Relaxed surfaces of SnCd30Se21S11 (Cm)

Miller indices refer to the conventional cell with roughly a = 17.0 Å, b = 17.0 Å, c = 12.1 Å, beta = 90.0°. A slab's termination, or an adsorbate's site, needn't be the most stable one. Unless it was free, the lattice is the bulk crystal's, which may come from another functional.

A (11-1) slab (60 Cd, 22 S, 42 Se and 2 Sn atoms), relaxed in r2SCAN with the first 63 atoms held:
126
Lattice="12.0325 0 0 0.0044 17.0226 0 0 0 29.671" pbc="T T F"
Se 10.565 0.01 11.599
Se 4.51 0.051 11.618
Cd 9.037 2.302 11.629
Cd 3.022 6.394 11.634
S 4.491 8.473 11.635
Cd 9.028 10.522 11.586
Se 4.49 12.703 11.6
Cd 8.961 14.78 11.622
Cd 2.988 2.202 11.682
S 4.463 4.284 11.671
S 10.576 4.305 11.661
Cd 9.073 6.386 11.719
S 10.562 8.466 11.66
Cd 2.936 10.53 11.679
Se 10.551 12.695 11.654
Cd 3.061 14.9 11.732
Cd 0.179 8.539 13.613
Cd 0.067 4.283 13.699
S 1.519 6.354 13.716
S 7.501 6.382 13.743
Se 7.505 10.572 13.736
Cd 5.989 0.011 13.797
Cd 0.13 0.092 13.843
S 1.524 2.198 13.772
Se 7.512 2.183 13.78
Cd 5.939 4.334 13.753
Cd 5.912 8.425 13.788
Cd 0.131 12.59 13.773
Se 1.495 14.889 13.828
Se 7.478 14.85 13.785
Cd 5.857 12.692 13.918
Se 1.71 10.566 13.964
Cd 3.134 6.45 15.707
Cd 8.934 6.327 15.831
Se 4.319 8.721 15.813
Se 4.458 0.038 15.949
Se 10.554 0.032 15.935
Cd 2.95 2.207 15.907
S 4.464 4.27 15.864
Se 10.553 4.253 15.852
Se 10.587 8.508 15.912
Cd 8.961 10.727 15.913
Se 10.58 12.785 15.915
Cd 9.01 14.9 15.935
Cd 8.96 2.135 15.987
Se 4.28 12.528 15.981
Cd 3.048 14.802 16.018
Cd 5.883 8.523 17.848
Cd 5.967 4.179 17.942
Se 1.562 10.604 17.897
S 1.514 2.107 18.026
S 7.491 2.124 18.049
Cd 12.031 4.138 18.025
Se 1.484 6.436 17.987
Se 7.455 6.376 17.986
Sn 0.045 8.581 18.02
Cd 5.859 12.814 18.01
Cd 5.983 0.058 18.115
Se 7.469 10.664 18.061
Cd 0.02 12.818 18.101
S 1.5 14.898 18.094
Se 7.505 14.909 18.104
Cd 0.062 17.007 18.112
Se 4.387 0.11 7.071
Se 10.66 12.717 7.149
Se 10.773 4.292 7.223
Se 4.541 8.417 7.244
Se 10.634 8.51 7.213
S 4.565 12.557 7.325
Se 10.828 0.008 7.42
Cd 3.694 14.822 7.607
Se 3.834 3.858 7.73
Cd 9.478 2.218 7.93
Cd 9.409 6.36 7.928
Cd 9.339 10.625 7.9
Cd 3.264 6.325 7.998
Cd 3.292 10.549 7.966
Cd 9.478 14.841 7.951
Cd 5.757 0.062 9.191
Se 1.92 2.306 9.19
Cd 5.763 4.181 9.428
Cd 6.007 12.656 9.392
Cd 12.012 12.722 9.414
Se 7.46 2.123 9.524
Cd 0.09 4.267 9.516
Cd 5.927 8.493 9.489
Cd 11.971 8.531 9.474
Se 1.549 14.906 9.479
Se 7.419 14.914 9.49
Sn 0.288 0.204 9.558
Se 7.434 6.295 9.607
S 1.425 10.614 9.602
S 7.479 10.557 9.556
S 1.388 6.463 9.697
Se 4.423 4.224 20.11
Se 10.56 8.532 20.12
S 4.432 16.996 20.149
S 10.507 17.005 20.136
Cd 2.905 2.028 20.21
Cd 8.926 2.008 20.193
Se 10.488 4.19 20.159
Cd 8.914 6.316 20.182
Se 4.476 8.563 20.153
Cd 8.974 10.816 20.21
S 4.425 12.797 20.175
S 10.535 12.824 20.169
Cd 2.952 14.895 20.22
Cd 2.966 6.42 20.341
Cd 2.936 10.725 20.252
Cd 9.032 14.908 20.292
Cd 6.361 12.813 21.74
Cd 6.411 4.234 21.796
Cd 6.46 8.566 21.812
Cd 0.389 12.82 21.795
Cd 6.331 16.943 21.764
Cd 0.334 16.962 21.792
Cd 0.389 4.208 21.885
Cd 0.524 8.592 21.907
S 1.576 10.739 22.394
S 1.568 14.901 22.351
S 7.559 14.886 22.35
Se 1.624 2.048 22.52
Se 7.601 2.051 22.472
Se 7.677 6.389 22.492
Se 7.694 10.72 22.504
Se 1.604 6.379 22.596

A (11-1) slab (60 Cd, 22 S, 42 Se and 2 Sn atoms), relaxed in r2SCAN with the first 63 atoms held:
126
Lattice="12.0325 0 0 0.0044 17.0226 0 0 0 29.5828" pbc="T T F"
Cd 0.179 8.539 11.472
S 1.524 2.198 11.631
Se 7.512 2.183 11.638
Cd 0.067 4.283 11.557
Cd 5.939 4.334 11.612
S 1.519 6.354 11.575
S 7.501 6.382 11.602
Cd 5.912 8.425 11.646
Se 7.505 10.572 11.595
Cd 0.131 12.59 11.631
Se 7.478 14.85 11.644
Cd 5.989 0.011 11.656
Cd 0.13 0.092 11.702
Se 1.495 14.889 11.686
Se 1.71 10.566 11.823
Cd 5.857 12.692 11.777
Cd 3.134 6.45 13.565
S 4.464 4.27 13.722
Se 10.553 4.253 13.71
Cd 8.934 6.327 13.69
Se 4.319 8.721 13.672
Se 4.458 0.038 13.808
Se 10.554 0.032 13.793
Cd 8.96 2.135 13.845
Cd 2.95 2.207 13.765
Se 10.587 8.508 13.77
Cd 8.961 10.727 13.772
Se 4.28 12.528 13.839
Se 10.58 12.785 13.774
Cd 9.01 14.9 13.794
Cd 3.048 14.802 13.876
Cd 5.883 8.523 15.707
Cd 5.967 4.179 15.801
Se 1.484 6.436 15.846
Se 7.455 6.376 15.844
Se 1.562 10.604 15.755
S 1.514 2.107 15.884
S 7.491 2.124 15.908
Cd 12.031 4.138 15.884
Sn 0.045 8.581 15.878
Se 7.469 10.664 15.92
Cd 5.859 12.814 15.868
Cd 5.983 0.058 15.974
Cd 0.02 12.818 15.96
S 1.5 14.898 15.952
Se 7.505 14.909 15.963
Cd 0.062 17.007 15.97
Cd 9.016 2.022 17.961
Se 4.478 4.204 17.976
Se 10.539 4.195 18.029
Cd 8.949 6.28 17.997
Se 10.558 8.533 17.975
Se 4.503 8.574 17.993
Cd 9.029 10.824 18.004
S 4.456 12.807 18.047
S 10.568 12.828 18.036
Cd 3.015 14.917 18.01
S 4.484 16.995 18.011
S 10.555 16.989 18.035
Cd 2.924 2.03 18.054
Cd 3.049 6.4 18.108
Cd 2.98 10.725 18.057
Cd 9.065 14.908 18.095
Sn 11.728 0.008 7.024
Se 7.732 14.855 7.141
Se 7.659 2.191 7.172
Se 7.607 6.388 7.24
Se 1.516 15.012 7.194
Se 1.472 2.07 7.26
S 1.578 10.565 7.315
S 7.608 10.583 7.314
S 1.512 6.393 7.353
Cd 0.471 12.719 7.795
Cd 6.493 17.005 7.81
Cd 0.327 4.3 7.884
Cd 6.327 4.261 7.948
Cd 0.362 8.513 7.926
Cd 6.37 8.547 7.934
Cd 6.489 12.714 7.89
Cd 9.043 2.178 9.413
Cd 2.981 6.391 9.404
Cd 9.042 10.554 9.383
Cd 2.9 14.935 9.43
Cd 9.022 14.908 9.447
Se 4.493 0.034 9.483
Se 10.611 0.033 9.534
Cd 2.915 2.152 9.453
Cd 9 6.366 9.466
S 4.459 8.464 9.52
Cd 2.917 10.558 9.484
Se 10.543 12.725 9.522
Se 4.455 12.753 9.496
S 4.418 4.267 9.561
S 10.501 4.288 9.572
S 10.502 8.446 9.588
S 1.334 14.817 19.934
Cd 5.824 0.133 20.128
Se 7.447 2.196 20.112
Se 7.426 6.427 20.134
S 1.457 10.733 20.121
Se 7.471 10.814 20.142
S 7.394 15.073 20.121
Cd 5.93 8.638 20.244
Cd 11.921 12.751 20.218
Cd 5.906 12.989 20.158
Cd 11.981 16.933 20.185
Cd 11.87 4.543 20.331
Se 1.605 6.445 20.299
Cd 0.087 8.598 20.314
Cd 5.728 4.272 20.389
Se 1.923 1.734 20.506
Cd 3.167 15.065 21.576
Cd 3.355 10.957 21.745
Cd 9.276 14.946 21.749
Se 3.631 0.627 21.799
Cd 9.395 2.122 21.809
Cd 9.342 6.424 21.865
Cd 9.395 10.706 21.866
Cd 3.668 6.525 22.132
S 4.475 13.118 22.264
Se 10.654 8.558 22.498
Se 4.644 8.876 22.535
Se 10.62 12.874 22.499
Se 10.649 17.006 22.467
Se 4.517 4.239 22.607
Se 10.625 4.269 22.572

A (111) slab (60 Cd, 22 S, 42 Se and 2 Sn atoms), relaxed in r2SCAN with the first 63 atoms held:
126
Lattice="12.0325 0 0 -0.0196 17.0334 0 0 0 29.6933" pbc="T T F"
S 1.507 0.067 11.625
Se 7.512 0.078 11.613
Cd 3.022 2.124 11.609
Cd 9.073 2.209 11.617
S 7.501 4.233 11.624
Cd 3.134 6.197 11.559
Se 1.484 8.477 11.575
Se 7.455 8.475 11.635
Cd 3.049 10.739 11.615
Se 1.483 12.834 11.628
Cd 8.998 14.941 11.62
S 1.519 4.206 11.652
Cd 8.934 6.321 11.681
Cd 8.949 10.628 11.734
Se 7.466 12.792 11.667
Cd 3.036 15.024 11.718
Cd 0.028 0.072 13.705
S 10.576 2.148 13.698
S 4.463 2.158 13.719
Cd 0.067 4.186 13.723
Cd 5.939 4.24 13.672
S 4.464 6.351 13.738
Se 10.568 14.919 13.735
Cd 5.847 17.013 13.709
Se 10.553 6.339 13.755
Cd 5.967 8.429 13.833
Se 4.478 10.604 13.811
Se 10.539 10.658 13.819
Cd 5.845 12.922 13.825
Cd -0.002 8.512 13.874
Cd 0.119 12.776 13.927
Se 4.268 14.984 13.992
Cd 9.037 2.113 15.701
Cd 2.988 2.166 15.801
S 1.524 4.256 15.808
Se 7.512 4.264 15.823
Cd 2.95 6.391 15.802
Cd 8.949 14.914 15.793
Se 7.477 0.028 15.859
Cd 8.96 6.471 15.873
S 1.514 8.51 15.904
S 7.491 8.533 15.887
Se 7.493 12.737 15.945
Se 1.55 16.898 15.919
Cd 9.016 10.587 15.992
Cd 2.924 10.679 15.984
Se 1.698 12.965 15.951
Se 4.307 14.811 17.799
Cd 0.13 4.324 17.914
Sn 0.033 17.018 17.942
Se 4.51 2.099 17.952
Se 10.565 2.081 17.993
Cd 5.989 4.279 17.995
Se 4.458 6.43 17.971
Se 10.554 6.416 17.977
Cd 0.058 8.593 18.027
Cd 5.983 8.596 17.953
S 4.479 10.633 18.042
S 10.551 10.657 18.048
Cd 0.167 12.611 17.978
Se 10.575 14.909 18.012
Cd 5.871 16.846 18
Cd 5.9 12.786 18.092
Se 1.549 4.348 7.125
Se 7.379 8.493 7.123
Se 7.444 12.81 7.129
Se 7.468 4.155 7.248
S 1.385 12.853 7.207
S 1.442 0.036 7.339
S 7.515 0.105 7.3
Se 1.316 8.501 7.332
Cd 2.632 2.187 7.787
Cd 8.613 6.36 7.777
Cd 8.596 10.621 7.792
Cd 2.499 10.763 7.846
Cd 2.538 14.955 7.841
Cd 8.592 15.009 7.81
Cd 8.818 2.094 7.979
Cd 6.035 0.136 9.343
Cd 0.36 4.173 9.325
Se 4.314 6.282 9.278
Cd 5.96 4.272 9.445
Cd 5.923 8.291 9.364
Sn 0.037 8.475 9.424
Se 4.543 10.615 9.446
Cd 6.051 12.799 9.375
Cd 0.112 12.87 9.36
Cd 0.104 0.141 9.452
S 4.506 2.136 9.543
Se 10.613 6.353 9.546
Se 4.53 14.96 9.509
Se 10.571 14.977 9.496
S 10.662 2.227 9.639
Se 10.577 10.617 9.571
Se 1.545 4.294 20.131
Se 7.555 4.273 20.15
S 1.54 8.578 20.108
Se 7.562 8.558 20.097
S 1.535 12.712 20.145
S 7.548 12.747 20.106
Cd 3.154 14.707 20.101
Se 1.451 16.974 20.104
Se 7.506 16.982 20.135
Cd 3.105 2.152 20.175
Cd 3.042 6.512 20.237
Cd 3.066 10.649 20.183
Cd 9.112 10.714 20.196
Cd 9.032 2.096 20.343
Cd 9.132 6.428 20.257
Cd 9.006 14.815 20.316
Cd 11.689 8.586 21.742
Cd 5.637 12.764 21.725
Cd 5.564 4.261 21.838
Cd 5.607 8.59 21.801
Cd 11.713 12.695 21.773
Cd 5.52 16.932 21.813
Cd 11.643 4.304 21.851
Cd 11.51 16.987 21.888
S 10.469 10.647 22.326
S 4.429 10.694 22.316
S 4.367 14.815 22.319
Se 4.326 2.075 22.498
Se 4.362 6.442 22.519
Se 10.448 6.468 22.541
Se 10.413 2.15 22.578
Se 10.402 14.783 22.551

A (010) slab (60 Cd, 22 S, 42 Se and 2 Sn atoms), relaxed in r2SCAN with the first 62 atoms held:
126
Lattice="12.0487 0 0 0.0152 17.025 0 0 0 29.5298" pbc="T T F"
Cd 3.028 10.716 11.39
Cd 3.036 6.408 11.536
Se 10.47 8.538 11.534
Cd 8.989 10.763 11.507
S 4.565 12.801 11.492
Cd 8.949 14.675 11.491
Cd 3.1 14.891 11.495
S 4.576 16.974 11.509
Se 10.553 16.989 11.474
Cd 3.121 2.023 11.612
Cd 8.94 2.183 11.592
Se 4.559 4.236 11.553
Se 10.498 4.281 11.583
Cd 8.914 6.411 11.559
Se 4.577 8.552 11.553
Cd 11.928 12.764 13.47
Cd 6.074 0.001 13.582
Cd 0.069 8.517 13.576
S 7.51 10.639 13.629
Se 1.543 10.678 13.628
Cd 6.07 12.773 13.553
Se 1.532 14.857 13.614
S 7.518 14.903 13.599
Cd 0.061 0.005 13.731
S 7.503 2.126 13.678
Se 1.536 2.165 13.678
Se 1.525 6.345 13.692
S 7.51 6.39 13.707
Cd 6.082 8.514 13.724
Cd 6.063 4.26 13.753
Cd 11.92 4.251 13.836
Cd 3.129 10.536 15.694
Cd 8.947 10.695 15.714
Se 10.505 12.794 15.723
Cd 8.921 14.923 15.748
Se 4.569 0.04 15.753
Se 10.462 0.026 15.772
Cd 8.981 2.251 15.799
S 4.557 4.289 15.814
Cd 8.942 6.163 15.815
Cd 3.092 6.379 15.811
S 4.568 8.461 15.797
Se 10.545 8.476 15.833
Se 4.566 12.748 15.753
Cd 3.044 14.92 15.771
Cd 3.021 2.204 15.916
Se 10.623 4.242 16.059
Cd 6.114 0.033 17.905
Cd 0.043 0.222 17.905
S 7.494 2.157 17.905
Se 1.386 2.45 17.905
Cd 6.024 4.235 17.905
Se 1.381 6.292 17.905
S 7.468 6.359 17.905
Sn 0.037 8.438 17.905
Cd 5.992 8.413 17.905
Se 1.486 10.585 17.905
Se 7.494 10.597 17.905
Cd 6.092 12.85 17.905
Cd 11.958 12.86 17.905
S 7.543 14.926 17.905
Se 1.489 14.956 17.905
Se 10.132 12.794 6.262
Se 4.595 4.257 7.05
Se 10.613 4.318 7.043
Se 4.708 8.571 7.038
Se 10.59 8.596 7.099
S 4.604 12.774 7.24
S 4.562 16.924 7.216
Se 10.673 16.922 7.322
Cd 9.311 10.829 7.59
Cd 3.492 2.048 7.698
Cd 3.404 6.471 7.722
Cd 9.226 14.539 7.732
Cd 9.447 2.192 7.818
Cd 9.366 6.487 7.824
Cd 3.373 10.658 7.801
Cd 3.388 14.822 7.789
Cd 5.989 4.347 9.286
Cd 11.902 4.369 9.325
Cd 6.071 8.586 9.298
Cd 12.028 8.777 9.294
Cd 6.004 12.725 9.326
Cd 5.952 16.909 9.319
Se 1.443 2.081 9.431
Se 7.429 2.095 9.42
Se 1.444 6.47 9.419
S 7.525 10.679 9.412
Se 1.386 10.981 9.38
Se 1.328 14.717 9.435
S 7.455 14.87 9.448
Sn 0.057 16.915 9.404
S 7.47 6.414 9.455
Se 10.634 12.756 11.213
Se 10.57 4.259 19.663
S 4.483 4.288 19.948
Se 4.502 0.056 20.012
Se 10.473 0.052 20.027
Cd 2.901 2.215 20.029
S 4.466 8.459 19.967
Se 10.577 8.459 19.999
Se 4.477 12.766 20.016
Cd 8.956 2.266 20.089
Cd 8.905 6.163 20.064
Cd 2.996 6.348 20.128
Cd 8.956 10.644 20.121
Se 10.496 12.777 20.085
Cd 8.939 14.957 20.085
Cd 3.061 10.551 20.231
Cd 2.949 14.962 20.166
Cd 0.25 4.197 21.52
Cd 6.353 4.254 21.603
Cd 6.386 8.491 21.576
Cd 6.475 0.04 21.704
Cd 0.39 0.077 21.725
Cd 6.486 12.77 21.692
Cd 0.534 8.445 21.789
Cd 0.437 12.817 21.761
S 7.561 2.193 22.212
S 7.527 6.39 22.151
S 7.557 10.584 22.202
S 7.597 14.902 22.224
Se 1.661 2.204 22.379
Se 1.65 6.252 22.384
Se 1.662 10.645 22.447
Se 1.653 14.949 22.459

A (100) slab (60 Cd, 22 S, 42 Se and 2 Sn atoms), relaxed in r2SCAN with the first 62 atoms held:
126
Lattice="12.0487 0 0 0 17.0081 0 0 0 29.6197" pbc="T T F"
S 4.553 6.396 11.416
Se 10.53 6.432 11.431
Sn 0.022 8.504 11.393
S 4.553 10.612 11.416
Se 10.53 10.576 11.431
Cd 6.106 0 11.5
Se 10.455 2.133 11.493
Se 4.562 2.152 11.507
Cd 0.053 4.174 11.472
Cd 6.067 4.323 11.468
Cd 6.067 12.685 11.468
Cd 0.053 12.834 11.472
Se 4.562 14.856 11.507
Se 10.455 14.875 11.493
Cd 0.035 0 11.689
Cd 3.114 6.293 13.49
Se 1.471 8.504 13.54
Cd 3.114 10.715 13.49
S 7.486 0 13.624
Se 1.528 4.227 13.633
S 7.495 4.228 13.593
Cd 8.932 6.313 13.65
Se 7.478 8.504 13.552
Cd 8.932 10.695 13.65
Se 1.528 12.781 13.633
S 7.495 12.781 13.593
Cd 3.013 1.989 13.671
Cd 8.973 2.106 13.718
Cd 8.973 14.902 13.718
Cd 3.013 15.019 13.671
Se 1.378 0 13.917
Cd 6.016 0 15.703
Se 10.615 1.846 15.709
Cd 11.913 4.069 15.719
Cd 6.055 4.152 15.727
Se 10.49 6.322 15.748
Se 4.551 6.352 15.703
Se 4.551 10.656 15.703
Se 10.49 10.686 15.748
Cd 6.055 12.856 15.727
Cd 11.913 12.939 15.719
Se 10.615 15.162 15.709
S 4.549 2.091 15.756
Cd 6.077 8.504 15.805
Cd 11.943 8.504 15.815
S 4.549 14.917 15.756
Cd 8.934 2.09 17.63
Cd 8.934 14.918 17.63
Se 1.373 0 17.759
S 7.461 0 17.826
Cd 3.085 2.094 17.846
Se 1.517 4.213 17.812
Se 1.517 12.795 17.812
Cd 3.085 14.914 17.846
S 7.503 4.198 17.857
Cd 8.906 6.347 17.878
Cd 3.028 6.37 17.875
Se 1.474 8.504 17.91
S 7.528 8.504 17.881
Cd 3.028 10.638 17.875
Cd 8.906 10.662 17.878
S 7.503 12.81 17.857
Se 10.326 2.102 6.984
Se 4.539 2.157 7.039
Se 10.579 6.632 6.984
Se 10.579 10.376 6.984
Se 4.539 14.851 7.039
Se 10.326 14.906 6.984
S 4.473 6.394 7.247
S 4.473 10.614 7.247
Cd 11.464 4.351 7.543
Cd 11.464 12.657 7.543
Cd 5.751 0 7.768
Cd 11.604 0 7.759
Cd 5.699 4.321 7.817
Cd 5.613 8.504 7.773
Cd 5.699 12.687 7.817
Cd 9.001 6.462 8.937
Cd 9.001 10.546 8.937
Cd 3.085 2.133 9.232
Cd 8.991 2.159 9.231
Cd 8.991 14.849 9.231
Cd 3.085 14.875 9.232
Se 1.475 4.238 9.272
Cd 3.013 6.382 9.299
Se 1.353 8.504 9.265
Cd 3.013 10.626 9.299
Se 1.475 12.77 9.272
S 7.595 0 9.445
S 7.61 4.338 9.445
S 7.523 8.504 9.397
S 7.61 12.67 9.445
Se 1.521 0 9.455
Cd 5.964 8.504 11.386
Sn 0.036 0 19.928
S 4.603 2.091 19.918
S 4.603 14.917 19.918
Cd 6.096 0 19.966
Se 10.533 2.112 19.955
Cd 6.11 4.165 19.998
Se 4.585 6.348 20.022
Se 10.51 6.335 20.022
Cd 6.141 8.504 20.044
Se 4.585 10.66 20.022
Se 10.51 10.673 20.022
Cd 6.11 12.843 19.998
Se 10.533 14.896 19.955
Cd 0.142 4.277 20.063
Cd 0.142 12.731 20.063
Cd 12.045 8.504 20.15
Cd 2.758 2.231 21.532
Cd 2.758 14.777 21.532
Cd 8.566 2.131 21.702
Cd 2.635 6.397 21.724
Cd 8.53 6.378 21.705
Cd 2.635 10.611 21.724
Cd 8.53 10.63 21.705
Cd 8.566 14.877 21.702
Se 1.423 0 22.127
S 7.397 4.235 22.186
S 7.404 8.504 22.243
S 7.397 12.773 22.186
Se 7.294 0 22.345
Se 1.403 4.212 22.39
Se 1.343 8.504 22.431
Se 1.403 12.796 22.39
